Relaxed surfaces of Ti8O2N3 (C2/m)

Miller indices refer to the conventional cell with roughly a = 10.4 Å, b = 6.0 Å, c = 5.2 Å, beta = 110.8°. A slab's termination, or an adsorbate's site, needn't be the most stable one. Unless it was free, the lattice is the bulk crystal's, which may come from another functional.

A (20-1) slab with F added as an adsorbate (FN18O12Ti48), relaxed in r2SCAN with the first 40 atoms held:
79
Lattice="2.9536 5.9145 0 -8.8608 5.9145 0 0 0 25.4262" pbc="T T F"
N -2.954 2.875 6.015
O -5.907 5.782 5.998
O 0 5.782 5.998
O -2.954 5.869 6.013
N -5.907 8.79 6.015
O -5.907 11.783 6.013
Ti -1.516 1.406 6.281
Ti -4.38 4.323 6.292
Ti -1.527 4.323 6.292
Ti 1.527 4.323 6.292
Ti -7.344 7.32 6.281
Ti -4.47 7.32 6.281
Ti -1.437 7.32 6.281
Ti -4.481 10.237 6.292
Ti -5.907 5.873 8.195
Ti 0 5.873 8.195
Ti -2.954 2.908 8.256
Ti 0 2.949 8.266
N -4.418 4.402 8.299
N -1.489 4.402 8.299
N 1.489 4.402 8.299
Ti -2.954 5.879 8.31
Ti -5.907 8.822 8.256
Ti -2.954 8.863 8.266
N -4.443 10.316 8.299
Ti -5.907 11.793 8.31
N 0 0 10.396
Ti -1.479 1.437 10.433
O -2.954 2.961 10.378
O 0 2.953 10.413
Ti -4.432 4.477 10.359
Ti -1.475 4.477 10.359
Ti 1.475 4.477 10.359
N -2.954 5.914 10.396
Ti -7.382 7.351 10.433
Ti -4.432 7.351 10.433
Ti -1.475 7.351 10.433
O -5.907 8.876 10.378
O -2.954 8.868 10.413
Ti -4.429 10.392 10.359
Ti 0.006 0.021 12.479
N -1.459 1.488 12.517
Ti -2.945 2.929 12.477
Ti -2.963 5.966 12.494
N -7.399 7.409 12.523
N -4.415 7.436 12.531
N -1.494 7.427 12.524
Ti -5.912 8.837 12.473
Ti 0.001 2.956 12.561
Ti -5.9 5.989 12.571
Ti -0.008 5.98 12.564
Ti -2.952 8.911 12.575
O 0.004 0.041 14.626
Ti -1.459 1.546 14.61
N -0.006 3.009 14.629
O -0.01 5.908 14.637
O -2.948 6.02 14.633
Ti -7.396 7.473 14.64
Ti -1.433 7.548 14.626
N -2.945 8.948 14.645
Ti -1.547 4.406 14.673
Ti 1.524 4.402 14.693
Ti -4.42 4.485 14.695
O -5.901 5.966 14.7
Ti -4.465 7.551 14.661
Ti -4.43 10.378 14.714
Ti -0.025 3.11 16.647
Ti -2.922 5.873 16.636
Ti -2.966 3.112 16.741
Ti 0.018 5.937 16.659
Ti -2.916 9.093 16.665
Ti -5.937 11.748 16.655
Ti -5.92 6.067 16.777
N -1.455 4.514 16.888
N 1.462 4.461 16.894
N -4.443 4.588 16.895
Ti -5.879 8.968 16.896
N -4.407 10.449 16.908
F -5.913 7.442 18.207

A (20-1) slab with F added as an adsorbate (FN18O12Ti48), relaxed in r2SCAN with the first 38 atoms held:
79
Lattice="2.9536 5.9145 0 -8.8608 5.9145 0 0 0 25.4262" pbc="T T F"
N -4.449 4.517 6.021
N -1.458 4.517 6.021
N 1.458 4.517 6.021
N -4.412 10.431 6.021
Ti -2.954 3.106 6.16
Ti 0 3.111 6.24
Ti -5.907 5.948 6.237
Ti -2.954 5.877 6.243
Ti 0 5.948 6.237
Ti -5.907 9.02 6.16
Ti -2.954 9.026 6.24
Ti -5.907 11.792 6.243
Ti -4.396 4.439 8.226
Ti -1.511 4.439 8.226
Ti 1.511 4.439 8.226
Ti -4.465 10.353 8.226
O 0 0.071 8.288
Ti -1.48 1.587 8.296
N 0 3.022 8.281
O -5.907 5.932 8.266
O 0 5.932 8.266
O -2.954 5.986 8.288
Ti -7.381 7.502 8.296
Ti -4.434 7.502 8.296
Ti -1.473 7.502 8.296
N -2.954 8.937 8.281
Ti 0 0.032 10.443
N -1.455 1.505 10.401
Ti -2.954 2.932 10.443
Ti 0 2.979 10.359
Ti -2.954 5.946 10.443
Ti -5.907 5.992 10.359
Ti 0 5.992 10.359
N -7.406 7.42 10.401
N -4.408 7.42 10.401
N -1.499 7.42 10.401
Ti -5.907 8.847 10.443
Ti -2.954 8.893 10.359
N 0 0.008 12.536
Ti -1.468 1.452 12.479
O 0 2.963 12.517
N -2.954 5.926 12.54
Ti -7.392 7.363 12.48
Ti -4.428 7.363 12.484
Ti -1.477 7.363 12.483
O -2.953 8.874 12.528
O -2.951 2.965 12.553
Ti -4.425 4.476 12.573
Ti -1.478 4.482 12.573
Ti 1.481 4.48 12.584
O -5.91 8.876 12.552
Ti -4.439 10.389 12.581
N -4.416 4.411 14.63
N -1.483 4.406 14.623
N 1.493 4.413 14.638
Ti -8.856 5.917 14.64
Ti -2.955 5.891 14.626
N -4.456 10.328 14.641
Ti -2.951 2.91 14.682
Ti 0.002 2.938 14.68
Ti -5.911 5.876 14.742
Ti 0.002 5.896 14.734
Ti -5.914 8.803 14.681
Ti -2.957 8.876 14.673
Ti -4.376 4.36 16.641
Ti -1.545 4.418 16.605
Ti 1.524 4.354 16.608
Ti -4.492 7.326 16.649
Ti -4.478 10.208 16.637
Ti -1.416 7.357 16.652
Ti -1.449 1.479 16.81
Ti -7.399 7.341 16.811
O -5.892 11.668 16.841
N -2.926 2.93 16.931
O -5.942 5.81 16.928
O 0.032 5.831 16.94
O -2.962 5.929 16.931
N -5.934 8.798 16.935
F 0.021 1.902 18.199

A (221) slab with F added as an adsorbate (FN30O20Ti80), relaxed in r2SCAN with the first 78 atoms held:
131
Lattice="11.8822 0 0 0.2262 11.985 0 0 0 23.1307" pbc="T T F"
N 1.545 1.509 5.977
O 4.521 1.54 5.965
N 7.486 1.509 5.977
O 10.462 1.54 5.965
N 1.585 4.507 5.973
N 7.526 4.507 5.973
N 1.646 7.505 6
O 4.593 7.456 5.962
N 7.587 7.505 6
O 10.534 7.456 5.962
Ti 3.016 0.146 6.231
Ti 8.957 0.146 6.231
Ti 0.151 3 6.223
Ti 2.969 2.985 6.192
Ti 6.093 3 6.223
Ti 8.91 2.985 6.192
Ti 0.22 6.026 6.209
Ti 3.011 5.987 6.189
Ti 6.161 6.026 6.209
Ti 8.952 5.987 6.189
Ti 0.191 8.929 6.185
Ti 3.129 8.924 6.243
Ti 6.132 8.929 6.185
Ti 9.07 8.924 6.243
Ti 0.06 0.123 6.251
Ti 6.001 0.123 6.251
Ti 4.592 7.52 8.15
Ti 10.533 7.52 8.15
Ti 1.535 1.505 8.172
Ti 4.505 1.493 8.221
Ti 7.476 1.505 8.172
Ti 10.446 1.493 8.221
Ti 1.644 4.482 8.184
Ti 4.548 4.54 8.193
Ti 7.585 4.482 8.184
Ti 10.489 4.54 8.193
O 0.148 6.024 8.235
N 3.071 6.047 8.179
O 6.089 6.024 8.235
N 9.012 6.047 8.179
Ti 1.615 7.587 8.196
Ti 7.556 7.587 8.196
Ti 1.771 10.514 8.204
Ti 4.656 10.473 8.239
Ti 7.712 10.514 8.204
Ti 10.597 10.473 8.239
O 0.045 0.009 8.29
N 3.016 0.012 8.256
O 5.986 0.009 8.29
N 8.957 0.012 8.256
N 3.165 9.007 8.255
N 9.106 9.007 8.255
Ti 3.093 5.968 10.207
Ti 9.034 5.968 10.207
Ti 3.048 0.058 10.302
Ti 8.989 0.058 10.302
N 4.518 1.542 10.315
N 10.459 1.542 10.315
Ti 3.1 3.033 10.259
Ti 5.988 3.026 10.328
Ti 9.041 3.033 10.259
Ti 11.93 3.026 10.328
O 1.564 4.546 10.297
N 4.571 4.54 10.302
O 7.505 4.546 10.297
N 10.512 4.54 10.302
Ti 5.991 6.098 10.333
Ti 11.932 6.098 10.333
Ti 3.271 8.971 10.297
Ti 9.212 8.971 10.297
O 1.757 10.523 10.334
N 4.691 10.53 10.329
O 7.698 10.523 10.334
N 10.632 10.53 10.329
Ti 5.936 0.051 10.372
Ti 11.877 0.051 10.372
Ti 0.229 9.101 10.424
Ti 6.17 9.101 10.424
O 8.992 3.077 12.337
Ti 1.57 1.573 12.447
Ti 4.535 1.589 12.398
Ti 7.505 1.576 12.448
Ti 10.479 1.593 12.407
N 0.091 3.085 12.369
O 3.06 3.063 12.396
N 6.015 3.081 12.375
Ti 4.592 4.604 12.41
Ti 7.492 4.563 12.419
Ti 10.544 4.605 12.385
N 0.164 6.06 12.37
N 6.093 6.062 12.376
Ti 1.694 7.492 12.433
Ti 7.647 7.493 12.432
N 0.253 9.028 12.449
O 3.178 9.027 12.406
O 9.116 9.051 12.397
Ti 4.714 10.529 12.436
Ti 10.66 10.532 12.435
Ti 1.697 10.573 12.445
Ti 7.619 10.589 12.441
Ti 1.571 4.559 12.451
Ti 4.677 7.549 12.481
Ti 10.615 7.556 12.478
N 6.19 9.027 12.45
Ti 0.136 0.11 14.421
Ti 2.954 0.128 14.388
Ti 6.069 0.101 14.424
Ti 8.891 0.091 14.404
Ti 0.061 2.927 14.368
Ti 6.038 2.923 14.37
Ti 8.981 2.969 14.375
Ti 0.174 6.183 14.362
Ti 6.15 6.182 14.367
Ti 9.046 9.044 14.418
Ti 0.314 9.099 14.438
Ti 3.103 9.051 14.426
Ti 6.253 9.094 14.441
Ti 2.997 3.143 14.482
Ti 9.077 6.147 14.452
N 1.563 1.616 14.623
O 4.503 1.599 14.632
Ti 3.114 6.05 14.603
N 1.694 7.561 14.616
N 7.627 7.581 14.637
O 10.453 1.532 14.672
N 7.499 1.574 14.65
O 4.666 7.606 14.666
O 10.607 7.637 14.682
N 1.752 10.579 14.651
N 7.678 10.568 14.65
F 3.101 4.526 15.913

A (221) slab with F added as an adsorbate (FN30O20Ti80), relaxed in r2SCAN with the first 78 atoms held:
131
Lattice="11.8822 0 0 0.2262 11.985 0 0 0 23.1307" pbc="T T F"
N 1.545 1.509 5.977
O 4.521 1.54 5.965
N 7.486 1.509 5.977
O 10.462 1.54 5.965
N 1.585 4.507 5.973
N 7.526 4.507 5.973
N 1.646 7.505 6
O 4.593 7.456 5.962
N 7.587 7.505 6
O 10.534 7.456 5.962
Ti 3.016 0.146 6.231
Ti 8.957 0.146 6.231
Ti 0.151 3 6.223
Ti 2.969 2.985 6.192
Ti 6.093 3 6.223
Ti 8.91 2.985 6.192
Ti 0.22 6.026 6.209
Ti 3.011 5.987 6.189
Ti 6.161 6.026 6.209
Ti 8.952 5.987 6.189
Ti 0.191 8.929 6.185
Ti 3.129 8.924 6.243
Ti 6.132 8.929 6.185
Ti 9.07 8.924 6.243
Ti 0.06 0.123 6.251
Ti 6.001 0.123 6.251
Ti 4.592 7.52 8.15
Ti 10.533 7.52 8.15
Ti 1.535 1.505 8.172
Ti 4.505 1.493 8.221
Ti 7.476 1.505 8.172
Ti 10.446 1.493 8.221
Ti 1.644 4.482 8.184
Ti 4.548 4.54 8.193
Ti 7.585 4.482 8.184
Ti 10.489 4.54 8.193
O 0.148 6.024 8.235
N 3.071 6.047 8.179
O 6.089 6.024 8.235
N 9.012 6.047 8.179
Ti 1.615 7.587 8.196
Ti 7.556 7.587 8.196
Ti 1.771 10.514 8.204
Ti 4.656 10.473 8.239
Ti 7.712 10.514 8.204
Ti 10.597 10.473 8.239
O 0.045 0.009 8.29
N 3.016 0.012 8.256
O 5.986 0.009 8.29
N 8.957 0.012 8.256
N 3.165 9.007 8.255
N 9.106 9.007 8.255
Ti 3.093 5.968 10.207
Ti 9.034 5.968 10.207
Ti 3.048 0.058 10.302
Ti 8.989 0.058 10.302
N 4.518 1.542 10.315
N 10.459 1.542 10.315
Ti 3.1 3.033 10.259
Ti 5.988 3.026 10.328
Ti 9.041 3.033 10.259
Ti 11.93 3.026 10.328
O 1.564 4.546 10.297
N 4.571 4.54 10.302
O 7.505 4.546 10.297
N 10.512 4.54 10.302
Ti 5.991 6.098 10.333
Ti 11.932 6.098 10.333
Ti 3.271 8.971 10.297
Ti 9.212 8.971 10.297
O 1.757 10.523 10.334
N 4.691 10.53 10.329
O 7.698 10.523 10.334
N 10.632 10.53 10.329
Ti 5.936 0.051 10.372
Ti 11.877 0.051 10.372
Ti 0.229 9.101 10.424
Ti 6.17 9.101 10.424
O 3.049 3.087 12.34
O 8.992 3.079 12.342
Ti 1.555 1.583 12.443
Ti 4.524 1.602 12.398
Ti 7.499 1.577 12.448
Ti 10.468 1.6 12.402
N 0.078 3.081 12.374
N 6.018 3.072 12.371
Ti 1.552 4.564 12.423
Ti 4.606 4.599 12.389
Ti 7.49 4.552 12.421
Ti 10.548 4.605 12.39
N 0.17 6.069 12.376
N 6.103 6.059 12.374
Ti 1.724 7.506 12.432
Ti 7.649 7.48 12.429
O 9.122 9.036 12.394
Ti 4.687 10.481 12.447
Ti 10.654 10.53 12.434
Ti 1.691 10.559 12.44
Ti 7.627 10.571 12.441
Ti 4.664 7.535 12.456
Ti 10.625 7.549 12.483
N 0.254 9.025 12.455
O 3.184 9.034 12.457
N 6.192 9.009 12.454
Ti 0.12 0.102 14.408
Ti 2.928 0.102 14.364
Ti 6.072 0.096 14.39
Ti 8.884 0.083 14.395
Ti 0.077 2.941 14.392
Ti 6.019 2.935 14.394
Ti 3.03 2.971 14.379
Ti 8.965 2.971 14.381
Ti 0.208 6.145 14.391
Ti 6.168 6.113 14.388
Ti 9.095 6.136 14.446
Ti 6.268 9.05 14.432
Ti 9.051 9.04 14.417
Ti 0.316 9.074 14.439
Ti 3.159 6.157 14.451
O 4.509 1.535 14.642
N 1.542 1.585 14.638
N 7.488 1.575 14.642
N 7.635 7.547 14.622
N 1.689 7.566 14.609
O 4.705 7.572 14.606
N 1.722 10.577 14.619
N 7.674 10.555 14.645
O 10.45 1.553 14.654
O 10.623 7.611 14.67
Ti 3.104 9.057 14.729
F 3.464 9.152 16.5
